Relaxed point defects in NaSiSe2 (P-1)

Each is one defect in a periodic cell, named by the atoms that it adds and removes. Nearby atoms may have rearranged, and its site needn't be the most stable one. Unless it was free, the lattice is the bulk crystal's, which may come from another functional.

Si in place of one Na atom (Na11Se24Si13, charge -1), loosely relaxed in r2SCAN+rVV10:
48
Lattice="-2.0305 7.756 7.1172 7.7714 8.1812 -0.0211 -3.8074 8.4848 -7.2649" pbc="T T T"
Si 3.81 16.644 -6.23
Se 1.301 12.476 -5.6
Se -2.806 10.356 -5.503
Se 1.715 16.581 -5.495
Na 2.637 14.335 -3.781
Na 2.014 10.425 -3.591
Na 2.498 18.602 -3.546
Se -0.407 6.206 -1.851
Se 2.868 8.137 -1.862
Se -0.429 10.07 -1.78
Se -3.804 12.317 -1.774
Se 3.389 12.295 -1.819
Se 0.388 14.518 -1.759
Se 3.557 16.505 -1.674
Se 6.735 10.297 -1.626
Se 0.296 18.218 -1.51
Si 0.749 8.149 -1.241
Si 1.488 16.344 -0.696
Si 2.208 21.339 -0.65
Si 1.659 12.962 -0.573
Si 0.982 4.926 -0.457
Si -3.196 10.274 -0.186
Na -2.174 14.41 -0.233
Na 4.256 6.198 -0.101
Na 4.809 14.342 -0.125
Na 4.115 10.075 -0.023
Na -2.251 18.125 0.031
Si 0.231 11.28 0.168
Si 0.978 19.607 0.241
Si -0.371 3.221 0.399
Si 0.383 8.069 1.011
Se -4.821 14.272 1.329
Se -1.496 12.042 1.359
Se 2.745 18.824 1.44
Se 1.607 6.128 1.499
Se 5.654 12.089 1.547
Se 2.291 13.823 1.455
Se 1.574 9.975 1.618
Se -1.717 8.112 1.718
Se -1.007 16.105 1.743
Si 1.352 16.105 1.654
Na -0.756 5.814 3.308
Na -0.093 13.813 3.297
Na -0.739 10.2 3.577
Se 0.241 7.89 5.211
Se 4.721 14.226 5.199
Se 0.689 11.908 5.527
Si -1.86 7.925 5.915

Si in place of one Na atom (Na11Se24Si13, charge -3), loosely relaxed in r2SCAN+rVV10:
48
Lattice="-2.0305 7.756 7.1172 7.7714 8.1812 -0.0211 -3.8074 8.4848 -7.2649" pbc="T T T"
Se -2.325 11.034 -5.734
Se 1.724 16.362 -5.56
Si 4.12 16.578 -5.61
Se 1.147 12.606 -5.542
Si 2.691 17.857 -3.909
Na 2.664 14.161 -3.766
Na 1.817 10.603 -3.501
Se 0.166 17.884 -2.718
Se -0.43 6.451 -1.979
Se 3.391 16.302 -1.962
Se 2.845 8.331 -1.899
Se -3.528 16.273 -1.86
Se 0.23 14.269 -1.802
Se -3.802 12.147 -1.661
Se 3.331 12.259 -1.679
Se -0.474 10.261 -1.601
Se 6.828 10.038 -1.443
Si 1.171 16.358 -1.436
Si 0.732 8.311 -1.228
Si 0.922 5.012 -0.639
Si 1.696 13.077 -0.375
Na -2.113 18.386 -0.37
Si 2.28 21.008 -0.425
Na 4.19 6.194 -0.216
Na -2.29 14.276 -0.142
Na 4.848 14.278 -0.138
Na -3.077 9.988 0.091
Na 4.211 10.069 0.081
Si -0.25 3.286 0.369
Si 0.283 11.374 0.383
Si 0.867 19.393 0.578
Si 0.771 17.085 0.709
Si 0.45 8.079 1.024
Se 1.614 6.121 1.382
Se 2.365 14.244 1.394
Se 5.735 12.086 1.513
Se -1.457 12.053 1.584
Se -4.78 13.908 1.567
Se 1.622 9.961 1.724
Se -1.123 16.368 1.651
Se -1.641 8.005 1.77
Se 2.388 18.143 2.027
Na 0.037 14.098 3.132
Na -0.69 5.604 3.492
Na -0.742 10.042 3.736
Se 0.643 12.13 5.242
Se 4.833 14.076 5.595
Si -1.72 7.776 6.432

Si in place of one Na atom (Na11Se24Si13, charge +2, atomic moments summing to 0.6 μB), relaxed in r2SCAN+rVV10:
48
Lattice="-2.0305 7.756 7.1172 7.7714 8.1812 -0.0211 -3.8074 8.4848 -7.2649" pbc="T T T"
Si 3.876 16.601 -6.148
Se 1.292 12.428 -5.641
Se -2.759 10.37 -5.528
Se 1.801 16.506 -5.37
Na 2.798 14.174 -3.861
Na 2.636 18.709 -3.644
Na 1.896 10.559 -3.522
Se 0.447 14.554 -1.977
Se -0.469 6.263 -1.879
Se 2.733 8.328 -1.873
Se 3.773 16.543 -1.793
Se 3.335 12.267 -1.654
Se 0.378 18.366 -1.679
Se -0.679 10.171 -1.604
Se 6.699 10.151 -1.575
Se -3.68 12.114 -1.577
Si 0.632 8.199 -1.221
Si 1.566 16.445 -1.214
Si 0.925 4.954 -0.474
Si 1.622 13.1 -0.539
Si 2.363 21.221 -0.45
Na -2.141 14.449 -0.308
Na 4.878 14.273 -0.174
Na 4.231 6.274 -0.075
Si -2.953 10.058 -0.081
Na -2.296 18.186 -0.132
Na 4.124 10.014 0.124
Si 0.176 11.388 0.285
Si 1 19.492 0.317
Si -0.387 3.185 0.379
Si 0.317 8.136 1.031
Si 1.238 16.196 1.025
Se -1.679 11.994 1.396
Se -4.651 14.26 1.436
Se 1.476 6.185 1.512
Se 5.654 12.089 1.549
Se 2.321 14.189 1.459
Se -1.876 8.237 1.613
Se 2.506 18.147 1.598
Se 1.49 10.037 1.683
Se -0.871 16.222 1.683
Na -0.765 5.716 3.36
Na -0.064 13.918 3.376
Na -0.788 10.218 3.706
Se 0.223 7.832 5.15
Se 4.827 14.001 5.373
Se 0.673 12.026 5.514
Si -1.838 7.811 5.984

Si in place of one Na atom (Na11Se24Si13, charge -2, atomic moments summing to 0.5 μB), loosely relaxed in r2SCAN+rVV10:
48
Lattice="-2.0305 7.756 7.1172 7.7714 8.1812 -0.0211 -3.8074 8.4848 -7.2649" pbc="T T T"
Si -3.49 8.383 -5.85
Se -2.598 10.737 -5.574
Se 1.165 12.596 -5.496
Se 1.978 16.562 -5.489
Na 2.745 14.231 -3.783
Si 2.361 18.236 -3.708
Na 1.86 10.567 -3.478
Se 0.093 17.825 -2.762
Se 3.408 16.454 -1.98
Se -0.417 6.38 -1.907
Se 2.855 8.27 -1.87
Se 0.262 14.267 -1.881
Se -3.787 12.15 -1.674
Se 3.367 12.301 -1.694
Se -0.453 10.209 -1.608
Se 6.831 10.057 -1.498
Si 1.21 16.337 -1.449
Si 0.744 8.265 -1.189
Si 0.932 4.988 -0.545
Si 1.698 13.093 -0.417
Si 2.276 20.965 -0.439
Na -2.255 14.283 -0.222
Na 4.803 14.369 -0.165
Na -2.204 18.318 -0.178
Na 4.251 6.242 -0.095
Na 4.183 10.068 0.024
Na -3.044 10.033 0.144
Si -0.332 3.244 0.374
Si 0.305 11.367 0.352
Si 0.84 19.344 0.567
Si 0.808 17.008 0.723
Si 0.436 8.072 1.065
Se 2.297 14.336 1.337
Se 1.624 6.122 1.456
Se -1.422 12.081 1.546
Se 5.643 12.093 1.489
Se -4.737 13.873 1.499
Se 1.632 9.965 1.713
Se -1.106 16.314 1.663
Se -1.654 8.012 1.797
Se 2.387 18.134 2.016
Na 0.055 14.046 3.194
Na -0.711 5.588 3.471
Na -0.751 10.122 3.683
Se 0.329 7.8 5.258
Se 0.661 12.059 5.394
Se 4.816 14.036 5.54
Si -1.686 7.738 6.212

Si in place of one Se atom (Na12Se23Si13, charge +2), relaxed in r2SCAN+rVV10:
48
Lattice="-2.0305 7.756 7.1172 7.7714 8.1812 -0.0211 -3.8074 8.4848 -7.2649" pbc="T T T"
Si 3.754 16.572 -6.166
Se -2.818 10.296 -5.522
Se 1.118 11.308 -5.525
Se 1.65 16.485 -5.433
Na 2.783 14.36 -3.685
Na 2.591 18.663 -3.604
Na 1.794 11.172 -2.928
Se 2.414 8.481 -2.791
Se -0.444 6.216 -1.901
Se 3.657 16.411 -1.932
Se 0.361 14.444 -1.75
Se -3.93 12.271 -1.667
Se 0.334 18.226 -1.701
Se 6.749 10.218 -1.628
Se -0.561 10.282 -1.633
Se 3.566 12.49 -1.497
Si 0.562 8.257 -1.418
Si 1.586 16.346 -1.17
Si 0.989 4.947 -0.48
Si 2.141 21.231 -0.519
Si 1.743 13.129 -0.388
Na -2.604 18.089 -0.393
Na -2.345 14.285 -0.24
Na 4.962 14.488 -0.058
Na 4.314 6.145 -0.018
Na -2.928 10.091 -0.024
Na 4.284 10.095 0.05
Si 0.307 11.385 0.329
Si 1.006 19.286 0.284
Si -0.355 3.194 0.38
Si 0.563 8.105 0.902
Si 1.367 16.296 1.124
Se 1.716 6.164 1.406
Se -4.875 14.187 1.436
Se -1.419 12.127 1.499
Se 1.74 9.986 1.559
Se 5.714 12.116 1.556
Se 2.367 14.256 1.604
Se 2.568 18.235 1.64
Se -1.503 8.12 1.679
Si -0.793 16.596 2.115
Na -0.698 5.716 3.345
Na 0.051 13.593 3.335
Na -0.65 10.116 3.624
Se 0.14 7.724 5.201
Se 4.606 14.068 5.33
Se 0.773 12.027 5.521
Si -1.946 7.794 5.97

Si in place of one Se atom (Na12Se23Si13, charge +4), relaxed in r2SCAN+rVV10:
48
Lattice="-2.0305 7.756 7.1172 7.7714 8.1812 -0.0211 -3.8074 8.4848 -7.2649" pbc="T T T"
Si 3.754 16.556 -6.13
Se -2.828 10.319 -5.498
Se 1.646 16.475 -5.442
Se 1.362 11.373 -5.079
Na 2.651 14.196 -3.759
Na 2.389 18.696 -3.663
Na -1.593 12.425 -3.579
Se 2.849 8.517 -2.351
Se -0.2 6.236 -2.03
Se 3.555 16.395 -2.012
Se 3.459 12.281 -1.793
Se -0.395 10.241 -1.703
Se 6.819 10.181 -1.651
Se 0.289 14.388 -1.75
Se -3.979 12.114 -1.603
Se 0.21 18.199 -1.537
Si 0.698 8.257 -1.375
Si 1.51 16.3 -1.249
Si 1.79 12.966 -0.571
Si 1.096 4.91 -0.509
Si 2.176 21.258 -0.455
Na 5.028 14.34 -0.384
Na 4.287 6.342 -0.18
Na -2.364 14.166 -0.198
Na -2.497 18.006 -0.164
Na -2.774 9.983 -0.078
Na 4.286 10.129 0.001
Si -0.323 3.202 0.323
Si 0.366 11.334 0.319
Si 1.027 19.302 0.342
Si 0.586 8.081 0.943
Si 1.489 16.019 1.031
Se 1.785 6.14 1.396
Se 5.728 12.149 1.448
Se -1.337 12.089 1.51
Se 2.525 14.073 1.473
Se -4.851 14.176 1.498
Se -1.515 8.035 1.602
Se 1.766 9.949 1.599
Se 2.616 18.124 1.748
Si 0.566 17.307 2.727
Na -0.911 5.804 3.34
Na 0.285 13.56 3.362
Na -0.576 10.057 3.635
Se 0.231 7.672 5.269
Se 4.674 14.055 5.371
Se 0.914 11.924 5.61
Si -1.863 7.792 6.013

Si in place of one Se atom (Na12Se23Si13, charge -2), relaxed in r2SCAN+rVV10:
48
Lattice="-2.0305 7.756 7.1172 7.7714 8.1812 -0.0211 -3.8074 8.4848 -7.2649" pbc="T T T"
Si 3.941 16.806 -6.008
Se 1.204 12.443 -5.684
Se 1.708 16.54 -5.491
Si -2.633 10.422 -5.235
Na 2.639 14.302 -3.896
Na 2.586 18.701 -3.685
Na 1.905 10.548 -3.558
Se -0.36 6.293 -1.861
Se 2.908 8.272 -1.92
Se 0.273 14.415 -1.876
Se 3.537 16.365 -1.943
Se -3.807 12.268 -1.708
Se 3.359 12.328 -1.729
Se 0.247 18.287 -1.69
Se -0.392 10.174 -1.638
Se 6.796 10.229 -1.581
Si 0.804 8.201 -1.217
Si 1.444 16.347 -1.242
Si 1.658 13.064 -0.524
Si 2.269 21.246 -0.532
Si 0.95 4.846 -0.433
Na -2.31 14.363 -0.219
Na 4.921 14.369 -0.216
Na 4.258 6.266 -0.119
Na -2.442 18.17 -0.078
Na -2.98 10.051 -0.024
Na 4.267 10.061 0.037
Si 0.301 11.33 0.321
Si 0.914 19.493 0.267
Si -0.24 3.063 0.583
Si 0.484 8.049 1.041
Si 1.109 16.191 1.014
Se -4.814 14.206 1.415
Se 2.333 14.234 1.441
Se 1.661 6.117 1.509
Se -1.42 12.09 1.489
Se 5.651 12.177 1.477
Se -1.624 8.067 1.729
Se 1.663 9.976 1.683
Se -0.993 16.182 1.706
Se 2.271 18.125 1.656
Na -0.717 5.681 3.391
Na -0.036 13.894 3.353
Na -0.718 10.137 3.682
Se 0.235 7.809 5.221
Se 4.739 14.105 5.366
Se 0.694 12 5.457
Si -1.835 7.87 6.104

Si in place of one Se atom (Na12Se23Si13, charge -4), loosely relaxed in r2SCAN+rVV10:
48
Lattice="-2.0305 7.756 7.1172 7.7714 8.1812 -0.0211 -3.8074 8.4848 -7.2649" pbc="T T T"
Si 3.838 16.542 -6.089
Se 1.226 12.624 -5.653
Se 1.689 16.608 -5.481
Se -2.795 10.292 -5.416
Na 2.52 14.399 -3.703
Na 2.039 10.722 -3.511
Na 2.548 18.634 -3.484
Si 0.78 8.247 -2.076
Se -0.357 5.884 -1.951
Se 3.105 8.219 -1.947
Se -0.381 10.572 -1.744
Se -3.745 12.332 -1.733
Se 3.382 12.437 -1.695
Se 0.236 14.455 -1.713
Se 3.363 16.418 -1.723
Se 6.867 10.225 -1.562
Se 0.167 18.29 -1.59
Si 1.27 16.358 -0.849
Si 2.253 21.142 -0.58
Si 1.035 4.819 -0.536
Si 1.703 13.118 -0.366
Na 4.235 6.262 -0.195
Na 4.93 14.349 -0.213
Na 4.203 10.128 -0.08
Na -2.941 10.103 -0.01
Na -2.205 14.352 0.071
Na -2.255 18.115 0.162
Si 0.299 11.395 0.267
Si 0.907 19.508 0.337
Si 0.51 8.083 0.378
Si -0.265 3.204 0.452
Se 1.668 6.18 1.26
Se 1.681 9.891 1.423
Si 0.64 16.289 1.387
Se 2.856 22.237 1.435
Se -1.506 8.048 1.466
Se 2.401 14.21 1.5
Se -1.373 12.015 1.616
Se 5.735 12.102 1.579
Se 2.259 18.252 1.679
Si -1.386 16.196 2.305
Na -0.591 5.858 3.275
Na 0.182 13.752 3.363
Na -0.525 9.974 3.531
Se 4.758 14.077 5.309
Se 0.275 7.781 5.361
Se 0.789 11.777 5.499
Si -1.849 7.793 6.04

Si in place of one Se atom (Na12Se23Si13, charge +1, atomic moments summing to 0.5 μB), loosely relaxed in r2SCAN+rVV10:
48
Lattice="-2.0305 7.756 7.1172 7.7714 8.1812 -0.0211 -3.8074 8.4848 -7.2649" pbc="T T T"
Si 3.764 16.524 -6.149
Se -2.786 10.206 -5.465
Se 1.129 11.412 -5.501
Se 1.652 16.453 -5.428
Na 2.771 14.352 -3.648
Na 2.616 18.637 -3.582
Na 1.802 11.188 -2.895
Se 2.178 8.479 -2.85
Se -0.435 5.886 -1.948
Se 3.699 16.425 -1.929
Si 0.136 8.256 -1.678
Se -3.931 12.286 -1.658
Se 0.391 14.489 -1.695
Se 0.338 18.223 -1.676
Se 6.788 10.188 -1.598
Se -0.594 10.635 -1.629
Se 3.557 12.5 -1.442
Si 1.637 16.374 -1.139
Si 1.031 4.852 -0.513
Si 2.129 21.227 -0.523
Si 1.76 13.178 -0.305
Na -2.558 18.012 -0.314
Na -2.316 14.258 -0.189
Na 5.037 14.443 -0.098
Na 4.285 6.144 -0.038
Na -2.886 10.131 -0.008
Na 4.286 10.109 0.077
Si 0.277 11.481 0.341
Si 0.993 19.314 0.297
Si -0.273 3.139 0.422
Si 0.393 8.123 0.658
Si 1.412 16.353 1.148
Se 1.66 6.254 1.258
Se 1.662 9.923 1.416
Se -4.881 14.14 1.454
Se 5.785 12.083 1.581
Se -1.395 12.18 1.628
Se -1.588 8.118 1.669
Se 2.438 14.338 1.655
Se 2.583 18.308 1.653
Si -0.792 16.626 2.044
Na -0.633 5.747 3.303
Na 0.171 13.559 3.423
Na -0.596 10.083 3.601
Se 0.164 7.698 5.225
Se 4.609 14.069 5.322
Se 0.864 11.917 5.555
Si -1.925 7.769 5.988

Si in place of one Se atom (Na12Se23Si13, charge +3, atomic moments summing to 0.5 μB), loosely relaxed in r2SCAN+rVV10:
48
Lattice="-2.0305 7.756 7.1172 7.7714 8.1812 -0.0211 -3.8074 8.4848 -7.2649" pbc="T T T"
Si 3.782 16.536 -6.16
Se -2.808 10.303 -5.521
Se 1.677 16.471 -5.465
Se 1.296 11.852 -5.346
Na 2.616 14.208 -3.773
Na -1.451 12.388 -3.579
Na 2.439 18.643 -3.642
Se 2.957 8.333 -2.251
Se -0.211 6.238 -1.985
Se 3.525 16.371 -1.93
Se 3.401 12.262 -1.796
Se -0.312 10.179 -1.693
Se 6.821 10.165 -1.661
Se -3.864 12.151 -1.695
Se 0.274 14.406 -1.727
Se 0.227 18.226 -1.572
Si 0.832 8.206 -1.337
Si 1.478 16.321 -1.146
Si 1.087 4.884 -0.519
Si 1.762 12.993 -0.534
Si 2.252 21.228 -0.528
Na 5.005 14.314 -0.362
Na -2.325 14.181 -0.208
Na -2.443 18.057 -0.172
Na 4.33 6.198 -0.121
Na -2.796 9.977 -0.066
Na 4.254 10.06 -0.05
Si -0.329 3.181 0.319
Si 0.379 11.308 0.323
Si 0.995 19.391 0.301
Si 0.593 8.048 0.963
Si 1.322 16.099 1.15
Se 1.773 6.084 1.418
Se 5.706 12.096 1.443
Se -1.35 12.056 1.492
Se 2.467 14.132 1.479
Se -4.821 14.159 1.454
Se -1.511 8.005 1.619
Se 1.768 9.931 1.629
Se 2.475 18.151 1.786
Si 0.341 17.484 2.883
Na -0.85 5.751 3.318
Na 0.234 13.589 3.34
Na -0.591 10.053 3.615
Se 0.258 7.692 5.259
Se 4.714 14.043 5.337
Se 0.87 11.903 5.545
Si -1.842 7.783 5.985

Se in place of one Na atom (Na11Se25Si12, charge +1), loosely relaxed in r2SCAN+rVV10:
48
Lattice="-2.0305 7.756 7.1172 7.7714 8.1812 -0.0211 -3.8074 8.4848 -7.2649" pbc="T T T"
Si 4.037 16.576 -6.221
Se -2.511 10.279 -5.665
Se 1.162 12.549 -5.582
Se 1.954 16.707 -5.325
Na 2.714 14.253 -3.791
Se 2.668 18.585 -3.632
Na 1.965 10.594 -3.473
Se 3.35 16.599 -2
Se 2.925 8.254 -1.873
Se -3.929 12.147 -1.862
Se 0.273 14.413 -1.897
Se -0.348 6.281 -1.821
Se -0.388 10.172 -1.64
Se 6.786 10.194 -1.58
Se 3.445 12.414 -1.603
Se 0.022 18.309 -1.58
Si 0.816 8.224 -1.187
Si 1.243 16.41 -1.193
Si 2.155 21.157 -0.628
Si 1.652 13.105 -0.48
Si 1.043 4.957 -0.449
Na -2.198 14.392 -0.23
Na 4.214 6.264 -0.102
Na 4.932 14.416 -0.149
Na -2.294 18.121 -0.118
Na 4.162 10.073 0.048
Na -2.983 10.054 0.05
Si 0.283 11.349 0.317
Si 0.786 19.487 0.316
Si -0.183 3.118 0.378
Si 0.468 8.073 1.067
Si 1.044 16.227 1.073
Se -4.751 14.099 1.316
Se -1.465 12.112 1.444
Se 1.679 6.13 1.525
Se 2.316 14.304 1.455
Se 1.626 10.002 1.719
Se 5.869 11.874 1.734
Se 2.211 18.167 1.66
Se -1.645 8.03 1.763
Se -1.036 16.185 1.818
Na -0.672 5.743 3.369
Na -0.02 13.867 3.356
Na -0.723 10.193 3.623
Se 0.262 7.787 5.161
Se 4.665 14.108 5.308
Se 0.726 11.963 5.486
Si -1.82 7.796 5.912

Se in place of one Na atom (Na11Se25Si12, charge +3), relaxed in r2SCAN+rVV10:
48
Lattice="-2.0305 7.756 7.1172 7.7714 8.1812 -0.0211 -3.8074 8.4848 -7.2649" pbc="T T T"
Si 3.883 16.598 -6.139
Se 1.303 12.377 -5.647
Se -2.755 10.365 -5.516
Se 1.816 16.481 -5.34
Na 2.802 14.114 -3.906
Na 2.604 18.712 -3.679
Na 1.899 10.552 -3.518
Se 0.459 14.521 -2
Se -0.447 6.249 -1.884
Se 3.753 16.511 -1.852
Se 2.725 8.372 -1.836
Se 3.373 12.261 -1.679
Se 0.354 18.343 -1.72
Se -0.664 10.159 -1.581
Se 6.697 10.153 -1.564
Se -3.716 12.146 -1.615
Si 0.633 8.166 -1.192
Si 1.53 16.426 -1.247
Si 1.666 13.087 -0.559
Si 0.941 4.945 -0.457
Si 2.336 21.245 -0.449
Na -2.132 14.455 -0.321
Na 4.918 14.258 -0.195
Se -2.994 10.031 -0.067
Na -2.316 18.161 -0.137
Na 4.247 6.276 -0.039
Na 4.146 10.019 0.171
Si 0.23 11.384 0.295
Si 0.981 19.481 0.26
Si -0.381 3.181 0.39
Si 1.256 16.15 0.995
Si 0.338 8.127 1.064
Se -1.635 12.016 1.395
Se -4.644 14.247 1.432
Se 2.367 14.177 1.439
Se 1.485 6.181 1.535
Se 5.659 12.102 1.55
Se 2.513 18.145 1.564
Se -1.861 8.186 1.682
Se 1.503 10.03 1.714
Se -0.83 16.208 1.693
Na -0.756 5.692 3.372
Na 0.022 13.941 3.427
Na -0.771 10.237 3.752
Se 0.219 7.818 5.143
Se 4.814 14.009 5.371
Se 0.703 12.034 5.544
Si -1.84 7.816 5.99

Se in place of one Na atom (Na11Se25Si12, charge -1), loosely relaxed in r2SCAN+rVV10:
48
Lattice="-2.0305 7.756 7.1172 7.7714 8.1812 -0.0211 -3.8074 8.4848 -7.2649" pbc="T T T"
Se -2.353 11.066 -5.847
Se 1.2 12.354 -5.743
Si 3.617 16.431 -5.722
Se 1.44 16.301 -5.33
Se -3.263 9.644 -4.107
Na 2.529 14.05 -3.787
Na 1.944 10.516 -3.561
Se -0.455 6.496 -1.959
Se 2.863 8.297 -1.866
Se 0.258 14.406 -1.863
Se 3.598 16.164 -1.931
Se 0.419 18.332 -1.82
Se -3.773 12.33 -1.667
Se -0.422 10.313 -1.617
Se 3.326 12.241 -1.599
Se 6.666 10.155 -1.438
Si 1.466 16.346 -1.319
Si 0.747 8.345 -1.207
Si 0.848 5.096 -0.583
Si 1.621 13.08 -0.463
Si 2.292 21.207 -0.492
Na -2.115 18.154 -0.324
Na 4.161 6.169 -0.123
Na -3.003 10.027 -0.068
Na -2.313 14.328 -0.136
Na 4.935 14.258 -0.112
Na 4.164 9.981 0.239
Si 0.941 19.447 0.221
Si -0.421 3.384 0.36
Si 0.226 11.404 0.399
Si 1.14 16.215 0.949
Si 0.386 8.135 1.043
Se 1.542 6.182 1.435
Se 2.332 14.278 1.459
Se -1.514 12.091 1.572
Se 2.306 18.115 1.623
Se 2.875 22.204 1.556
Se 5.672 12.059 1.657
Se -0.96 16.198 1.654
Se -1.707 8.065 1.767
Se 1.564 10.019 1.762
Na -0.058 13.955 3.312
Na -0.788 5.722 3.505
Na -0.854 10.092 3.724
Se 0.555 12.037 5.403
Se 0.137 7.843 5.458
Se 4.729 14.195 5.562
Si -1.883 7.903 6.402

Se in place of one Na atom (Na11Se25Si12, charge -3), relaxed in r2SCAN+rVV10:
48
Lattice="-2.0305 7.756 7.1172 7.7714 8.1812 -0.0211 -3.8074 8.4848 -7.2649" pbc="T T T"
Se -2.37 10.992 -5.806
Se 1.185 12.433 -5.564
Si 3.712 16.519 -5.642
Se 1.507 16.366 -5.413
Se -3.39 9.555 -3.794
Na 2.455 14.143 -3.695
Na 2.001 10.459 -3.598
Si 0.944 16.509 -1.956
Se -0.443 6.442 -1.934
Se 0.112 13.842 -1.863
Se 3.39 16.297 -1.939
Se 2.878 8.255 -1.827
Se 0.319 18.928 -1.784
Se 3.415 12.193 -1.646
Se -0.367 10.223 -1.543
Se -3.753 12.351 -1.544
Se 6.716 10.141 -1.414
Si 0.762 8.264 -1.152
Si 0.882 5.028 -0.583
Si 1.635 12.943 -0.518
Na -2.106 18.292 -0.322
Si 2.349 21.269 -0.326
Na 4.876 14.297 -0.187
Na 4.221 6.124 -0.099
Na -2.218 14.285 -0.128
Na -3.012 10.016 -0.025
Na 4.188 10.021 0.215
Si 0.895 19.608 0.293
Si -0.366 3.349 0.401
Si 0.965 16.264 0.444
Si 0.352 11.297 0.479
Si 0.423 8.021 1.097
Se 2.25 14.404 1.214
Se 2.203 18.041 1.438
Se 1.571 6.07 1.467
Se -1.018 16.236 1.527
Se -1.404 12.011 1.64
Se 5.687 12.118 1.624
Se -4.789 14.131 1.696
Se -1.686 7.995 1.796
Se 1.631 9.847 1.857
Na -0.006 14.061 3.217
Na -0.774 5.662 3.585
Na -0.784 10.048 3.757
Se 0.594 12.082 5.351
Se 0.198 7.858 5.473
Se 4.816 14.229 5.652
Si -1.798 7.932 6.473

Se in place of one Na atom (Na11Se25Si12, charge +2, atomic moments summing to 0.7 μB), relaxed in r2SCAN+rVV10:
48
Lattice="-2.0305 7.756 7.1172 7.7714 8.1812 -0.0211 -3.8074 8.4848 -7.2649" pbc="T T T"
Si 3.865 16.6 -6.129
Se 1.169 12.424 -5.572
Se -2.788 10.372 -5.496
Se 1.783 16.494 -5.378
Na 2.764 14.182 -3.859
Na 2.554 18.675 -3.627
Na 2.006 10.535 -3.492
Se 0.449 14.537 -1.964
Se -0.377 6.291 -1.905
Se 2.942 8.227 -1.907
Se -0.326 10.188 -1.787
Se 3.446 12.347 -1.676
Se 3.668 16.543 -1.75
Se 6.719 10.149 -1.573
Se -3.786 12.134 -1.583
Se 0.283 18.367 -1.61
Si 0.821 8.199 -1.289
Si 1.47 16.449 -1.139
Si 1.711 13.125 -0.554
Si 0.946 4.941 -0.481
Na -2.162 14.427 -0.366
Si 2.272 21.197 -0.367
Na 4.939 14.335 -0.172
Na 4.231 6.219 -0.065
Se -2.979 10.167 -0.084
Na -2.355 18.138 -0.081
Na 4.176 10.013 0.076
Si 0.335 11.348 0.167
Si -0.391 3.194 0.387
Si 0.882 19.466 0.41
Si 0.428 8.142 0.961
Si 1.102 16.161 1.096
Se -1.546 12 1.258
Se 1.517 6.171 1.502
Se -4.671 14.246 1.469
Se 2.317 14.214 1.47
Se -1.753 8.231 1.583
Se 1.594 10.038 1.647
Se 5.645 12.097 1.553
Se -1.008 16.12 1.744
Se 2.256 18.096 1.773
Na -0.798 5.763 3.322
Na 0.001 13.852 3.389
Na -0.769 10.19 3.662
Se 0.209 7.81 5.15
Se 4.807 13.982 5.408
Se 0.677 11.951 5.518
Si -1.843 7.799 6.003

Se in place of one Na atom (Na11Se25Si12, charge -2, atomic moments summing to 0.5 μB), loosely relaxed in r2SCAN+rVV10:
48
Lattice="-2.0305 7.756 7.1172 7.7714 8.1812 -0.0211 -3.8074 8.4848 -7.2649" pbc="T T T"
Se -2.366 11.045 -5.797
Si 3.642 16.466 -5.663
Se 1.182 12.394 -5.646
Se 1.452 16.336 -5.333
Se -3.318 9.608 -3.953
Na 2.525 14.069 -3.745
Na 1.981 10.465 -3.593
Se 3.536 16.205 -1.951
Se -0.443 6.464 -1.947
Se 0.197 14.133 -1.884
Se 2.873 8.273 -1.848
Se 0.352 18.639 -1.82
Si 1.248 16.406 -1.655
Se -0.397 10.264 -1.584
Se 3.369 12.205 -1.626
Se -3.776 12.341 -1.608
Se 6.69 10.158 -1.413
Si 0.757 8.303 -1.18
Si 0.876 5.062 -0.582
Si 1.62 13.003 -0.504
Si 2.306 21.24 -0.411
Na -2.128 18.232 -0.31
Na 4.189 6.162 -0.093
Na -2.265 14.295 -0.141
Na 4.916 14.276 -0.143
Na -3.007 10.016 -0.043
Na 4.175 10.006 0.234
Si 0.892 19.534 0.234
Si -0.39 3.376 0.392
Si 0.283 11.352 0.433
Si 1.064 16.239 0.674
Si 0.407 8.081 1.071
Se 2.291 14.347 1.32
Se 1.561 6.129 1.452
Se 2.251 18.078 1.506
Se -1.464 12.051 1.604
Se 5.676 12.097 1.645
Se -4.858 14.075 1.64
Se -0.984 16.209 1.566
Se -1.693 8.034 1.789
Se 1.596 9.936 1.806
Na -0.026 14.01 3.26
Na -0.785 5.699 3.548
Na -0.812 10.071 3.748
Se 0.587 12.061 5.378
Se 0.157 7.853 5.491
Se 4.76 14.225 5.617
Si -1.854 7.924 6.458

Se in place of one Si atom (Na12Se25Si11, charge -2), loosely relaxed in r2SCAN+rVV10:
48
Lattice="-2.0305 7.756 7.1172 7.7714 8.1812 -0.0211 -3.8074 8.4848 -7.2649" pbc="T T T"
Si 3.866 16.735 -6.178
Se -2.727 10.443 -5.484
Se 1.298 12.655 -5.489
Se 1.782 16.665 -5.487
Na 2.729 14.373 -3.721
Na 2.158 10.522 -3.594
Na 2.395 18.69 -3.47
Se -0.101 17.6 -2.447
Se 3.508 16.454 -1.873
Se -0.372 6.273 -1.764
Se 2.862 8.232 -1.794
Se 0.342 14.228 -1.831
Se 3.466 12.285 -1.674
Se -3.862 12.356 -1.668
Se -0.467 10.1 -1.585
Se 6.768 10.363 -1.564
Si 1.313 16.339 -1.293
Si 0.77 8.203 -1.113
Si 2.232 21.436 -0.553
Si 1.685 12.924 -0.506
Si 1.052 4.977 -0.408
Na -2.154 14.434 -0.231
Na -1.94 18.272 -0.182
Na 4.305 6.277 -0.065
Na 4.809 14.473 -0.122
Na 4.185 10.106 0.081
Se 0.943 19.729 0.108
Na -3.304 10.095 0.266
Si 0.276 11.275 0.334
Si -0.311 3.287 0.446
Si 0.469 8.054 1.142
Si 1.263 16.22 1.077
Se 2.275 14.08 1.407
Se -4.76 14.365 1.401
Se -1.434 12.102 1.496
Se 1.714 6.12 1.571
Se 5.723 12.199 1.582
Se -0.924 16.235 1.702
Se -1.625 8.068 1.842
Se 1.638 9.968 1.761
Se 2.655 17.394 2.351
Na -0.024 13.967 3.328
Na -0.662 5.81 3.455
Na -0.701 10.235 3.652
Se 0.272 7.97 5.284
Se 4.73 14.297 5.3
Se 0.742 12.019 5.51
Si -1.827 7.991 5.971
